Relaxed structures from a DFT study of a Si vacancy near the interface of HfO2/SiO2 on Si0.75Ge0.25(001) strained to Si

They can include metastable forms and reference structures, such as a clean host or a free molecule. Learned potentials proposed many of the starting structures, and made any amorphous part.

A periodic cell (Ge22H4Hf33O130Si99, charge -2), relaxed in HSE06:
288
Lattice="10.8885 0 0 0 10.8885 0 1.0626 -0.3853 38.1647" pbc="T T T"
O 2.843 2.755 0.054
O 8.32 8.133 0.111
Si 9.481 9.268 0.24
Si 4.039 3.857 0.259
Si 2.006 7.07 0.334
Si 4.076 9.386 0.319
Si 1.605 1.737 0.357
Si 7.211 6.992 0.44
Si 7.489 1.803 0.537
Si 9.124 3.564 0.524
Si 0.249 8.14 1.536
Ge 2.834 0.054 1.582
Si 5.665 2.779 1.645
Si 8.509 0.047 1.663
Si 3.06 5.502 1.672
Ge 5.593 8.184 1.676
Ge 0.066 2.752 1.778
Ge 8.308 5.396 1.768
Si 4.291 1.386 2.978
Ge 1.543 4.202 3.032
Si 9.819 6.792 3.001
Si 1.527 9.515 3.01
Ge 7.03 9.622 3.016
Si 4.333 6.8 3.148
Si 9.765 1.292 3.198
Si 6.901 4.107 3.166
Si 5.604 0.046 4.406
Ge 2.936 2.748 4.403
Si 8.34 2.723 4.442
Ge 8.396 8.145 4.388
Si 2.912 8.195 4.416
Si 0.259 -0.046 4.495
Si 0.211 5.517 4.479
Si 5.64 5.472 4.566
Si 1.584 1.358 5.837
Si 6.97 1.388 5.776
Si 9.712 4.105 5.808
Si 4.173 4.182 5.847
Si 1.64 6.779 5.813
Si 4.346 9.505 5.806
Si 9.751 9.517 5.8
Si 6.972 6.901 5.876
Ge 5.569 2.762 7.137
Si 2.998 0.009 7.165
Ge 8.338 -0.007 7.151
Si 0.217 2.756 7.179
Si 8.361 5.517 7.171
Ge 0.218 8.113 7.164
Si 5.464 8.03 7.311
Ge 3.161 5.735 7.386
Si 1.604 4.18 8.445
Si 9.733 1.374 8.494
Ge 6.792 4.322 8.542
Ge 1.749 9.384 8.55
Si 6.94 9.482 8.473
Si 4.289 1.376 8.59
Si 9.72 6.802 8.602
Si 11.091 -0.064 9.867
Si 5.699 0.002 9.899
Si 2.921 2.829 9.856
Ge 8.278 2.772 9.905
Si 11.127 5.434 9.907
Si 5.269 5.807 9.904
Ge 3.337 7.796 9.894
Si 8.321 8.199 9.902
Si 1.552 1.391 11.073
Si 9.694 4.128 11.227
Si 6.913 6.852 11.235
Si 4.392 9.504 11.247
Si 4.274 4.166 11.319
Si 1.609 6.787 11.288
Si 9.69 9.534 11.307
Si 6.983 1.348 11.356
Ge 2.938 0.068 12.436
Ge 11.038 2.646 12.491
Ge 8.294 5.477 12.616
Si 11.102 8.168 12.618
Si 5.632 2.745 12.697
Si 2.938 5.508 12.727
Si 8.339 -0.016 12.761
Ge 5.712 8.222 12.77
Si 1.631 9.58 13.84
Ge 1.519 4.045 13.884
Si 4.263 1.322 13.998
Si 9.763 1.322 14.037
Si 9.713 6.849 14.009
Si 6.962 4.103 14.098
Si 4.235 6.91 14.166
Ge 7.05 9.553 14.357
Si 2.621 2.469 15.194
Si 10.857 5.204 15.184
Si 0.54 0.165 15.263
Si 8.676 2.973 15.271
Si 3.262 8.773 15.312
Si 5.853 5.761 15.41
Si 5.041 10.438 15.357
Si 8.252 7.833 15.594
O 1.573 1.339 15.749
O 9.752 4.115 15.793
O 7.069 6.748 15.885
H 0.714 5.824 16.303
O 8.131 2.214 16.63
O 3.076 3.252 16.559
O 11.176 10.236 16.686
H 5.229 0.004 16.768
O 2.486 8.665 16.807
O 5.164 5.367 16.851
O 8.907 8.047 17.112
Si 1.276 9.363 17.637
Si 7.867 2.701 18.134
Si 2.599 3.367 18.085
O 6.471 3.516 18.14
O 1.078 3.968 18.221
O 10.049 5.905 18.198
Si 5.318 4.637 18.258
Si 9.804 7.498 18.337
O 11.232 8.25 18.367
O 9.232 3.453 18.637
O 2.674 1.912 18.766
O 3.824 4.215 18.765
Si 10.511 4.468 18.783
O 1.944 10.262 18.822
O 7.517 1.461 19.098
O 5.924 5.573 19.449
Si 2.049 0.747 19.659
O 9.037 7.75 19.791
O 11.435 1.254 20.05
O 6.666 10.065 20.139
Si 7.535 0.539 20.399
O 10.723 4.673 20.372
O 9.116 0.229 20.658
Si 6.369 5.175 20.95
O 2.903 0.566 21.022
Si 10.39 1.015 21.224
O 7.811 4.53 21.255
Si 9.198 7.972 21.381
Hf 5.997 8.775 21.44
O 5.268 4.153 21.599
O 6.36 6.641 21.67
O 7.047 1.214 21.78
O 3.239 5.758 21.838
O 10.341 8.935 21.817
Hf 9.711 4.449 21.968
O 10.029 2.395 22.075
O 4.152 8.224 22.059
O 9.317 6.557 22.23
O 7.842 8.531 22.196
O 2.839 3.147 22.334
O 1.555 7.704 22.323
Si 3.877 4.365 22.354
O 11.063 0.273 22.503
Si 3.013 7.186 22.541
O 5.43 10.235 22.733
Hf 3.117 1.031 22.918
O 11.268 4.794 23.313
Hf 0.699 9.233 23.304
Hf 7.571 6.613 23.477
O 2.601 9.955 23.451
Hf 6.572 0.841 23.668
O 4.877 1.916 23.725
O 1.583 1.817 23.891
O 3.835 4.592 24.011
O 6.462 4.993 23.992
Hf 10.434 1.539 24.114
O 8.846 4.855 24.116
O 8.401 1.969 24.165
O 3.345 7.202 24.213
O 5.878 7.59 24.217
Hf 1.837 3.825 24.34
Hf 4.449 9.184 24.285
O 11.457 7.824 24.832
Hf 10.417 6.026 24.888
O 8.718 7.428 24.941
O 10.638 10.607 24.901
O 6.218 10.149 25.052
O 3.71 0.32 25.243
Hf 7.493 3.597 25.179
Hf 5.038 5.905 25.157
O 11 3.055 25.426
O 1.369 5.478 25.617
O 6.564 1.67 25.679
Hf 4.528 2.172 25.863
O 2.71 3 26.056
O 5.578 3.996 26.098
Hf 2.154 7.308 26.178
O 3.706 8.764 26.188
O 6.693 6.26 26.496
O 3.749 6.014 26.672
O 8.607 9.759 26.683
O 9.784 5.993 26.767
Hf 6.824 -0.247 26.912
Hf 8.3 7.57 26.942
O 1.458 0.762 27.022
O 1.282 9.113 27.04
Hf 10.527 10.418 26.959
O 7.982 3.746 27.073
Hf 3.02 10.459 27.081
O 9.928 1.445 27.211
Hf 0.938 2.7 27.33
O 4.694 0.892 27.51
O 6.496 8.826 27.723
Hf 6.511 4.91 28.065
O 1.948 6.897 28.232
O 9.974 7.929 28.181
O 7.26 1.138 28.339
O 10.386 3.908 28.359
Hf 8.874 2.492 28.549
O 2.241 3.779 28.482
O 4.909 3.682 28.64
Hf 3.382 5.46 28.664
O 8.024 6.17 28.707
Hf 9.957 5.85 28.916
O 5.219 6.395 29.008
O 2.774 9.715 29.046
O 10.622 10.32 29.034
Hf 0.83 8.501 29.148
Hf 5.597 1.877 29.373
O 0.92 1.862 29.516
O 7.302 3.461 29.573
Hf 5.765 8.334 29.558
O 5.412 10.493 29.82
O 3.727 1.508 30.05
O 11.069 6.923 30.266
O 9.272 1.864 30.428
Hf 2.353 2.967 30.371
O 2.893 5.095 30.539
O 7.377 8.212 30.534
Hf 3.616 10.369 30.697
Hf 10.894 0.476 30.752
O 9.547 4.645 30.907
O 4.414 8.484 31.055
O 0.889 9.347 31.051
O 5.849 2.498 31.404
Hf 7.93 3.238 31.575
O 1.945 0.836 31.755
O 1.059 3.675 31.825
Si 10.58 4.486 32.132
Si 7.717 8.395 32.103
O 3.507 3.376 32.222
O 7.071 4.92 32.242
O 9.176 7.828 32.342
Hf 11.165 7.858 32.331
O 9.878 0.095 32.438
O 2.401 7.203 32.42
O 7.476 9.938 32.482
Hf 2.518 5.177 32.638
Si 4.828 2.591 32.681
O 7.807 1.688 32.773
O 11.245 5.801 32.774
O 6.51 7.581 32.912
O 3.205 9.83 32.855
O 4.25 1.1 33.005
Si 8.411 0.238 33.098
O 4.734 5.947 33.101
Hf 4.054 7.943 33.142
Si 2.738 0.466 33.153
O 9.758 3.579 33.227
Si 6.383 5.932 33.263
O 5.427 3.298 34.013
O 11.171 8.717 34.1
O 1.912 0.777 34.458
O 2.455 5.202 34.583
O 8.256 0.061 34.711
O 7.189 5.838 34.666
Si 9.977 3.421 34.906
O 3.417 7.602 34.974
O 11.507 2.871 35.211
O 8.779 2.487 35.397
O 9.624 4.902 35.418
O 9.259 7.453 35.388
O 3.48 2.519 35.456
Si 10.748 8.133 35.547
O 6.188 1.548 35.649
Si 1.952 1.941 35.608
Si 5.104 2.779 35.556
Si 8.484 6.054 35.647
Si 2.443 6.443 35.626
Si 7.798 1.228 35.739
O 11.818 6.964 35.843
O 5.437 3.769 36.793
O 10.823 9.191 36.788
O 1.868 1.242 37.048
O 2.837 5.879 37.083
O 7.869 5.985 37.131
O 8.118 0.781 37.232
H 10.641 3.581 37.34
H 5.784 9.573 37.269
O 4.031 7.903 37.979

A periodic cell (Ge22H4Hf33O130Si99, charge -2), relaxed in HSE06:
288
Lattice="10.8885 0 0 0 10.8885 0 1.0626 -0.3853 38.1647" pbc="T T T"
O 2.874 2.709 0.073
O 8.357 8.094 0.131
Si 4.071 3.807 0.276
Si 2.036 7.03 0.338
Si 9.513 9.233 0.256
Si 4.103 9.346 0.329
Si 1.628 1.699 0.37
Si 7.516 1.769 0.545
Si 9.149 3.531 0.537
Si 7.246 6.955 0.456
Ge 2.858 0.007 1.597
Si 0.286 8.102 1.554
Si 8.533 0.012 1.672
Si 5.691 2.721 1.673
Si 3.095 5.464 1.676
Ge 5.621 8.144 1.684
Ge 0.093 2.722 1.79
Ge 8.344 5.361 1.792
Si 4.322 1.308 3.012
Ge 1.582 4.167 3.039
Si 9.87 6.751 3.029
Si 1.56 9.472 3.039
Ge 7.054 9.579 3.025
Si 9.792 1.256 3.201
Si 6.927 4.068 3.175
Si 4.363 6.761 3.16
Ge 2.955 2.692 4.399
Si 8.367 2.684 4.442
Ge 8.438 8.12 4.388
Si 5.628 -0.046 4.462
Si 0.281 5.481 4.516
Si 2.952 8.148 4.451
Si 0.283 10.809 4.505
Si 5.667 5.434 4.574
Si 1.615 1.314 5.848
Si 6.998 1.341 5.77
Si 4.227 4.092 5.833
Si 9.758 4.063 5.795
Si 9.784 9.48 5.813
Si 1.697 6.766 5.886
Si 7.053 6.832 5.866
Si 4.356 9.409 5.908
Ge 8.37 -0.023 7.144
Ge 5.629 2.715 7.142
Si 3.01 -0.019 7.203
Si 0.228 2.714 7.172
Si 8.415 5.449 7.164
Ge 0.239 8.1 7.2
Ge 3.163 5.542 7.409
Si 5.638 7.957 7.394
Si 9.709 1.39 8.511
Si 1.561 4.127 8.504
Ge 6.767 4.359 8.518
Si 6.993 9.518 8.534
Si 4.288 1.386 8.595
Si 9.705 6.799 8.603
Ge 1.693 9.438 8.597
Si 5.049 6.145 9.359
Si 5.676 0.021 9.919
Si 11.052 -0.018 9.887
Si 2.93 2.838 9.889
Ge 8.234 2.807 9.878
Si 11.1 5.454 9.925
Si 8.33 8.205 9.936
Ge 3.192 7.93 9.992
Si 1.513 1.437 11.086
Si 4.299 4.354 11.14
Si 6.738 6.867 11.053
Si 9.635 4.159 11.218
Si 1.531 6.836 11.328
Si 4.333 9.58 11.29
Si 9.66 9.579 11.321
Si 6.944 1.404 11.352
Ge 2.888 0.139 12.466
Ge 10.991 2.699 12.493
Ge 8.161 5.535 12.506
Si 5.561 2.857 12.605
Si 11.036 8.213 12.645
Si 2.931 5.545 12.677
Ge 5.678 8.229 12.722
Si 8.293 0.031 12.754
Si 1.591 9.616 13.844
Ge 1.496 4.105 13.857
Si 9.599 6.874 13.946
Si 4.237 1.414 13.97
Si 9.725 1.357 14.033
Si 6.91 4.15 14.049
Si 4.201 6.945 14.145
Ge 7.002 9.576 14.321
Si 10.786 5.255 15.12
Si 2.589 2.527 15.177
Si 8.624 3.019 15.236
Si 0.511 0.211 15.261
Si 3.236 8.815 15.294
Si 5.005 10.496 15.311
Si 5.812 5.792 15.393
Si 8.199 7.863 15.576
O 1.545 1.391 15.73
O 9.708 4.154 15.755
O 7.011 6.79 15.89
H 0.61 5.926 16.234
O 3.047 3.301 16.546
O 8.067 2.275 16.599
H 5.213 0.047 16.726
O 11.157 10.291 16.691
O 5.143 5.369 16.838
O 2.466 8.705 16.794
O 8.882 8.073 17.087
Si 1.256 9.399 17.625
Si 7.836 2.728 18.118
Si 2.57 3.403 18.07
O 6.43 3.524 18.174
O 1.048 4.001 18.198
O 10.022 5.937 18.189
Si 5.287 4.659 18.255
Si 9.779 7.53 18.315
O 11.206 8.284 18.346
O 9.204 3.482 18.609
O 2.646 1.944 18.746
O 3.79 4.249 18.763
Si 10.482 4.496 18.762
O 1.929 10.286 18.818
O 7.524 1.47 19.075
O 5.899 5.603 19.442
Si 2.034 0.776 19.643
O 9.021 7.783 19.777
O 11.421 1.278 20.044
O 6.657 10.084 20.129
Si 7.526 0.558 20.384
O 10.7 4.686 20.354
O 9.105 0.243 20.659
Si 6.359 5.193 20.935
O 2.895 0.596 21.004
Si 10.38 1.03 21.218
O 7.802 4.547 21.239
Si 9.189 7.989 21.369
Hf 5.992 8.789 21.426
O 5.262 4.167 21.59
O 6.354 6.655 21.665
O 7.034 1.236 21.765
O 3.235 5.773 21.833
O 10.334 8.945 21.816
Hf 9.701 4.464 21.955
O 10.022 2.409 22.072
O 4.152 8.238 22.063
O 9.307 6.571 22.215
O 7.834 8.547 22.188
O 2.834 3.163 22.328
Si 3.874 4.38 22.346
O 1.554 7.719 22.317
O 11.058 0.286 22.494
Si 3.011 7.199 22.538
O 5.428 10.246 22.724
Hf 3.112 1.045 22.899
O 11.263 4.804 23.305
Hf 0.696 9.247 23.298
O 2.599 9.973 23.442
Hf 7.566 6.623 23.469
Hf 6.569 0.853 23.654
O 4.869 1.922 23.72
O 1.581 1.827 23.882
O 3.833 4.605 24.004
O 6.46 5.001 23.989
Hf 10.432 1.551 24.107
O 8.843 4.865 24.108
O 8.398 1.978 24.159
O 3.34 7.213 24.21
O 5.875 7.597 24.22
Hf 1.836 3.835 24.331
Hf 4.448 9.195 24.279
O 11.456 7.834 24.827
Hf 10.415 6.035 24.878
O 8.716 7.434 24.936
O 10.641 10.618 24.897
O 6.224 10.157 25.041
O 3.715 0.319 25.248
Hf 7.492 3.605 25.175
Hf 5.037 5.912 25.154
O 11.001 3.062 25.422
O 1.367 5.487 25.608
O 6.562 1.678 25.67
Hf 4.528 2.174 25.859
O 2.71 3.007 26.048
O 5.578 4.001 26.096
Hf 2.154 7.313 26.172
O 3.709 8.767 26.185
O 6.696 6.261 26.496
O 3.747 6.018 26.669
O 8.614 9.761 26.678
O 9.785 5.996 26.76
Hf 6.83 -0.246 26.902
Hf 8.303 7.571 26.938
O 1.466 0.766 27.023
O 1.286 9.116 27.04
Hf 10.534 10.422 26.953
O 7.984 3.745 27.07
Hf 3.028 10.459 27.083
O 9.937 1.449 27.21
Hf 0.943 2.704 27.322
O 4.7 0.896 27.512
O 6.504 8.829 27.721
Hf 6.514 4.909 28.062
O 1.947 6.896 28.229
O 9.976 7.927 28.182
O 7.266 1.138 28.331
O 10.39 3.91 28.357
Hf 8.879 2.492 28.546
O 2.247 3.78 28.479
O 4.915 3.68 28.642
Hf 3.383 5.464 28.66
O 8.029 6.167 28.707
Hf 9.961 5.851 28.911
O 5.222 6.397 29.005
O 2.781 9.71 29.048
O 10.629 10.32 29.032
Hf 0.834 8.5 29.147
Hf 5.604 1.875 29.37
O 0.93 1.863 29.52
O 7.308 3.458 29.574
Hf 5.776 8.333 29.557
O 5.42 10.487 29.82
O 3.737 1.502 30.053
O 11.073 6.92 30.267
O 9.277 1.857 30.425
Hf 2.366 2.965 30.366
O 2.902 5.093 30.538
O 7.385 8.203 30.539
Hf 10.904 0.473 30.75
Hf 3.625 10.362 30.698
O 9.557 4.633 30.916
O 4.428 8.478 31.059
O 0.898 9.341 31.051
O 5.863 2.488 31.408
Hf 7.941 3.228 31.575
O 1.956 0.826 31.759
O 1.075 3.668 31.826
Si 10.594 4.475 32.137
Si 7.729 8.389 32.106
O 3.524 3.373 32.221
O 7.088 4.909 32.257
O 9.188 7.825 32.347
Hf 11.177 7.851 32.332
O 9.892 0.088 32.438
O 2.415 7.196 32.424
O 7.488 9.933 32.483
Hf 2.53 5.169 32.637
Si 4.841 2.583 32.685
O 7.823 1.681 32.781
O 11.258 5.793 32.775
O 6.527 7.573 32.923
O 3.219 9.821 32.86
O 4.26 1.093 33.01
Si 8.426 0.23 33.099
O 4.752 5.939 33.108
Hf 4.068 7.934 33.146
Si 2.75 0.456 33.156
O 9.785 3.563 33.237
Si 6.4 5.924 33.274
O 5.439 3.282 34.023
O 11.187 8.697 34.11
O 1.929 0.762 34.466
O 2.471 5.184 34.582
O 8.281 0.045 34.712
O 7.205 5.828 34.68
Si 10 3.403 34.913
O 3.432 7.585 34.98
O 11.528 2.852 35.23
O 8.803 2.468 35.408
O 9.644 4.883 35.426
O 9.278 7.434 35.406
O 3.5 2.497 35.475
O 6.211 1.523 35.648
Si 1.972 1.919 35.622
Si 5.126 2.753 35.564
Si 2.462 6.421 35.628
Si 10.769 8.11 35.557
Si 7.822 1.209 35.743
Si 8.505 6.034 35.659
O 11.838 6.94 35.853
O 5.466 3.728 36.813
O 10.85 9.163 36.805
O 1.893 1.212 37.061
O 2.858 5.85 37.084
O 7.899 5.953 37.147
O 8.137 0.759 37.238
H 5.811 9.539 37.282
H 10.662 3.557 37.354
O 4.062 7.862 37.986

A periodic cell (Ge22H4Hf33O130Si99, charge -4), relaxed in HSE06:
288
Lattice="10.8885 0 0 0 10.8885 0 1.0626 -0.3853 38.1647" pbc="T T T"
O 2.851 2.758 0.118
O 8.32 8.136 0.171
Si 9.491 9.262 0.249
Si 4.049 3.86 0.268
Si 2.015 7.06 0.323
Si 4.085 9.387 0.336
Si 1.614 1.731 0.373
Si 7.496 1.796 0.538
Si 9.133 3.56 0.542
Si 7.213 6.985 0.454
Si 0.26 8.131 1.539
Ge 2.842 0.053 1.599
Si 8.52 0.046 1.672
Si 5.676 2.779 1.654
Si 3.067 5.504 1.68
Ge 5.597 8.179 1.691
Ge 0.071 2.743 1.796
Ge 8.312 5.39 1.785
Si 4.302 1.385 2.988
Ge 1.548 4.201 3.038
Si 9.827 6.79 3.008
Si 1.532 9.508 3.017
Ge 7.035 9.623 3.023
Si 9.768 1.289 3.213
Si 6.906 4.103 3.18
Si 4.333 6.799 3.161
Si 5.61 0.044 4.416
Ge 2.941 2.748 4.409
Ge 8.403 8.145 4.393
Si 2.915 8.193 4.429
Si 8.343 2.721 4.456
Si 0.217 5.514 4.487
Si 0.264 10.836 4.503
Si 5.642 5.47 4.576
Si 1.589 1.356 5.842
Si 6.973 1.386 5.787
Si 9.717 4.104 5.817
Si 1.644 6.776 5.822
Si 4.35 9.503 5.815
Si 9.756 9.514 5.809
Si 4.175 4.18 5.856
Si 6.979 6.901 5.88
Ge 5.573 2.761 7.146
Si 3.001 0.008 7.172
Ge 8.342 -0.008 7.159
Si 0.221 2.753 7.185
Si 8.364 5.515 7.178
Ge 0.222 8.111 7.172
Si 5.471 8.028 7.317
Ge 3.163 5.732 7.396
Si 9.735 1.374 8.501
Si 1.605 4.179 8.45
Ge 6.793 4.322 8.549
Si 6.943 9.482 8.479
Si 4.291 1.376 8.596
Si 9.721 6.801 8.608
Ge 1.751 9.385 8.557
Si 11.093 -0.064 9.872
Si 5.701 0.002 9.904
Si 2.922 2.83 9.86
Ge 8.278 2.772 9.91
Si 11.126 5.432 9.912
Si 5.271 5.809 9.908
Ge 3.336 7.802 9.905
Si 8.322 8.198 9.906
Si 1.552 1.393 11.074
Si 9.69 4.13 11.233
Si 6.914 6.853 11.24
Si 4.275 4.168 11.321
Si 1.608 6.788 11.29
Si 4.396 9.507 11.254
Si 9.689 9.536 11.309
Si 6.982 1.35 11.361
Ge 2.942 0.076 12.437
Ge 11.034 2.644 12.491
Ge 8.292 5.479 12.626
Si 11.102 8.17 12.618
Si 5.631 2.748 12.702
Si 2.94 5.51 12.728
Si 8.336 -0.018 12.764
Ge 5.715 8.222 12.776
Si 1.633 9.585 13.828
Ge 1.516 4.047 13.874
Si 4.259 1.328 14.006
Si 9.758 1.322 14.036
Si 9.714 6.856 14.012
Si 6.954 4.109 14.105
Si 4.236 6.911 14.169
Ge 7.051 9.552 14.366
Si 2.614 2.481 15.2
Si 10.86 5.207 15.181
Si 0.536 0.16 15.258
Si 8.667 2.972 15.271
Si 3.255 8.773 15.307
Si 5.842 5.762 15.433
Si 5.038 10.439 15.359
Si 8.26 7.835 15.611
O 1.567 1.339 15.724
O 9.749 4.116 15.756
O 7.072 6.749 15.859
H 0.725 5.823 16.293
O 3.048 3.285 16.544
O 8.116 2.215 16.611
O 11.171 10.219 16.657
H 5.231 0.004 16.767
O 2.47 8.652 16.777
O 5.156 5.394 16.867
O 8.909 8.047 17.111
Si 1.273 9.357 17.635
Si 7.857 2.705 18.131
Si 2.587 3.377 18.09
O 6.473 3.542 18.096
O 1.07 3.984 18.216
O 10.049 5.902 18.161
Si 5.32 4.657 18.287
O 11.231 8.241 18.341
Si 9.8 7.489 18.358
O 9.232 3.453 18.587
O 2.658 1.902 18.708
O 3.822 4.21 18.751
Si 10.499 4.474 18.799
O 1.953 10.274 18.773
O 7.498 1.456 19.059
O 5.917 5.585 19.467
Si 2.058 0.747 19.648
O 9.043 7.737 19.787
O 11.443 1.237 20.024
O 6.665 10.049 20.068
Si 7.546 0.499 20.353
O 10.681 4.68 20.371
O 9.137 0.2 20.555
O 2.936 0.572 20.973
Si 6.335 5.197 20.993
Si 10.383 0.985 21.195
O 7.776 4.518 21.21
O 4.099 8.159 21.329
Si 9.189 7.963 21.398
Hf 5.926 8.83 21.426
O 5.247 4.141 21.594
O 7.075 1.173 21.727
O 3.211 5.733 21.716
O 6.321 6.645 21.733
O 10.366 8.89 21.807
O 10.001 2.371 22.01
Hf 9.647 4.422 21.978
O 9.297 6.535 22.221
O 1.647 7.748 22.247
O 7.833 8.522 22.17
O 2.804 3.153 22.297
Si 3.833 4.379 22.315
Si 3.147 7.257 22.282
O 11.031 0.24 22.474
O 5.334 10.218 22.743
Hf 3.151 0.975 22.904
O 11.216 4.757 23.27
Hf 0.781 9.197 23.278
O 2.638 9.976 23.434
Hf 7.56 6.679 23.515
Hf 6.592 0.892 23.639
O 4.859 1.935 23.662
O 1.582 1.784 23.846
O 3.671 7.28 23.865
O 3.792 4.616 23.973
O 6.416 5.057 23.985
Hf 10.429 1.517 24.091
O 8.392 2.024 24.127
O 8.803 4.858 24.092
Hf 1.816 3.803 24.269
O 6.006 7.691 24.381
Hf 4.626 9.302 24.57
Hf 10.394 6.005 24.843
O 11.459 7.799 24.782
O 8.778 7.422 24.943
O 6.523 10.221 24.939
O 10.67 10.624 24.916
Hf 4.976 5.975 25.104
O 3.776 0.347 25.246
Hf 7.428 3.629 25.171
O 10.991 3.023 25.391
O 1.36 5.45 25.529
O 6.504 1.761 25.615
Hf 4.481 2.232 25.817
O 2.66 3.049 26.019
O 3.329 8.674 26.004
O 5.52 4.062 26.101
Hf 1.958 7.25 26.292
O 6.713 6.263 26.485
O 3.681 6.087 26.66
O 8.622 9.723 26.703
O 9.896 6.015 26.768
Hf 6.581 10.59 26.913
Hf 8.333 7.615 26.951
Hf 10.48 10.416 26.952
O 1.548 0.757 27.082
O 7.961 3.74 27.057
O 1.159 9.068 27.144
Hf 3.124 10.371 27.079
O 9.969 1.458 27.218
Hf 0.95 2.659 27.287
O 4.691 1.106 27.524
O 6.688 8.714 27.795
Hf 6.512 4.957 28.032
O 7.236 1.132 28.314
O 1.807 6.791 28.303
O 9.931 7.891 28.279
O 10.377 3.879 28.372
Hf 8.839 2.468 28.509
O 2.247 3.733 28.493
Hf 3.384 5.427 28.65
O 4.89 3.777 28.681
O 8.057 6.1 28.719
Hf 9.991 5.832 28.906
O 5.189 6.431 28.99
O 2.767 9.64 29.067
O 10.571 10.322 29.077
Hf 11.662 8.512 29.188
Hf 5.582 1.918 29.289
Hf 5.788 8.335 29.53
O 0.909 1.851 29.585
O 7.275 3.447 29.56
O 5.391 10.457 29.729
O 3.749 1.495 30.092
O 9.227 1.853 30.427
Hf 2.357 2.941 30.376
O 11.025 6.928 30.355
O 2.886 5.097 30.544
O 7.357 8.168 30.592
Hf 3.62 10.35 30.672
Hf 10.861 0.484 30.758
O 9.539 4.608 30.966
O 4.454 8.499 31.102
O 0.867 9.36 31.098
O 5.846 2.511 31.415
Hf 7.904 3.227 31.53
O 1.958 0.833 31.784
O 1.072 3.681 31.849
Si 7.698 8.409 32.14
Si 10.584 4.468 32.171
O 3.507 3.383 32.251
O 7.09 4.926 32.269
Hf 11.145 7.845 32.324
O 2.4 7.207 32.432
O 9.157 7.866 32.43
O 9.867 0.118 32.483
O 7.451 9.962 32.495
Hf 2.51 5.179 32.616
Si 4.836 2.601 32.686
O 7.8 1.721 32.818
O 11.237 5.79 32.821
O 3.233 9.836 32.886
O 6.509 7.596 32.987
Si 8.393 0.261 33.105
O 4.265 1.125 33.079
O 4.746 5.945 33.118
Hf 4.066 7.947 33.121
Si 2.761 0.469 33.162
O 9.81 3.555 33.296
Si 6.391 5.934 33.279
O 5.428 3.312 34.036
O 11.198 8.697 34.132
O 1.938 0.777 34.484
O 2.46 5.197 34.588
O 8.238 0.062 34.729
O 7.201 5.823 34.696
Si 10.001 3.411 34.942
O 3.432 7.607 34.994
O 11.524 2.862 35.294
O 9.28 7.436 35.446
O 3.492 2.525 35.526
O 8.812 2.475 35.471
O 9.635 4.883 35.489
Si 1.971 1.929 35.628
Si 5.113 2.792 35.561
Si 2.466 6.441 35.613
Si 10.775 8.114 35.56
O 6.199 1.569 35.697
Si 8.494 6.039 35.664
Si 7.805 1.229 35.753
O 11.846 6.959 35.913
O 5.44 3.775 36.82
O 10.827 9.181 36.813
O 1.892 1.217 37.078
O 2.875 5.87 37.083
O 7.869 5.984 37.158
O 8.11 0.76 37.256
H 5.797 9.577 37.292
H 10.68 3.603 37.383
O 4.035 7.91 38.011
